Relaxed structures from a DFT study of the aqueous cleavage of the Mo-O bond of MoO2(OH)-OMoO2OH (a cluster model of MoO3) by HF2⁻; 3 further explicit waters

They can include metastable forms and fragments. Learned potentials proposed many of the starting structures.

The reactants' complex (2 F, 9 H, 2 Mo and 10 O atoms, charge -1, singlet), relaxed in B3LYP-D4 in a continuum of water:
23
pbc="F F F"
O 0.724 -1.816 -1.071
Mo 1.024 -1.794 0.635
O 2.235 -0.556 0.998
O 1.622 -3.331 1.117
O -0.578 -1.432 1.569
Mo -2.161 -0.407 1.491
O -1.765 1.274 1.264
O -3.168 -0.962 0.16
O -3.029 -0.587 2.964
F -3.209 -0.519 -2.221
F 4.298 -0.582 2.339
O 2.061 1.986 0.064
O -0.343 2.082 -0.777
O -0.552 0.196 -2.443
H -3.207 -0.698 -1.228
H 3.465 -0.584 1.806
H 2.707 2.103 -0.651
H -0.914 1.814 0.011
H 2.18 1.054 0.381
H -0.442 1.317 -1.484
H 0.638 2.068 -0.454
H -0.089 -0.557 -2.003
H -1.496 -0.067 -2.47

The products' complex (2 F, 9 H, 2 Mo and 10 O atoms, charge -1, singlet), relaxed in B3LYP-D4 in a continuum of water:
23
pbc="F F F"
O -1.424 -0.976 -1.113
Mo -2.09 0.648 -1.113
O -3.614 0.662 -1.914
O -2.359 1.239 0.652
O -0.995 1.727 -1.958
Mo 1.08 0.326 2.258
O -0.638 0.206 2.469
O 1.402 1.615 1.151
O 1.641 -1.152 1.557
F 1.926 0.645 3.914
F 2.37 -0.326 -2.258
O 1.014 -1.807 -0.941
O -1.827 -2.231 1.47
O 1.522 1.79 -1.463
H -1.736 0.917 1.356
H 1.274 -1.635 0.009
H 1.922 0.876 -1.826
H 1.629 -1.168 -1.548
H 0.053 -1.486 -1.031
H -1.441 -1.475 1.953
H -1.783 -1.937 0.54
H 1.544 1.749 -0.46
H 0.529 1.794 -1.703

An intermediate (2 F, 9 H, 2 Mo and 10 O atoms, charge -1, singlet), relaxed in B3LYP-D4 in a continuum of water:
23
pbc="F F F"
O -2.041 -0.357 1.608
Mo -2.274 0.039 -0.081
O -3.62 1.116 -0.234
O -2.596 -1.428 -0.981
O -0.721 0.818 -0.758
Mo 0.517 2.252 -1.068
O 1.114 1.801 1.207
O 0.327 2.436 -2.75
O -0.412 3.521 -0.4
F 2.208 3.193 -0.897
F 1.872 0.656 -1.188
O -0.324 -2.83 -1.503
O 0.573 -0.758 2.068
O 1.477 -1.593 -0.197
H -0.418 -0.713 2.041
H 1.12 -1.367 0.728
H -1.195 -2.392 -1.32
H 0.653 2.394 1.821
H -0.424 -3.748 -1.206
H 0.827 -1.139 2.922
H 0.959 0.891 1.557
H 0.739 -2.101 -0.718
H 1.638 -0.691 -0.651

An intermediate (2 F, 9 H, 2 Mo and 10 O atoms, charge -1, singlet), relaxed in B3LYP-D4 in a continuum of water:
23
pbc="F F F"
O -2.567 -2.396 -2.818
Mo -1.447 -1.806 -1.639
O 0.057 -1.391 -2.419
O -1.151 -3.041 -0.443
O -2.157 -0.288 -0.76
Mo -1.951 1.58 -0.506
O -0.669 0.855 1.035
O -1.555 2.04 -2.094
O -3.574 2.004 -0.225
F -1.18 3.156 0.322
F 2.887 1.197 -0.413
O 0.304 -1.606 1.383
O 1.5 2.157 1.709
O 2.082 -1.037 -0.62
H 1.892 1.797 2.52
H 1.569 -1.261 0.195
H -0.222 -2.292 0.909
H -0.402 -0.103 1.129
H 0.432 -1.92 2.292
H 2.093 1.859 0.982
H 0.12 1.412 1.334
H 1.418 -1.132 -1.35
H 2.521 0.217 -0.522
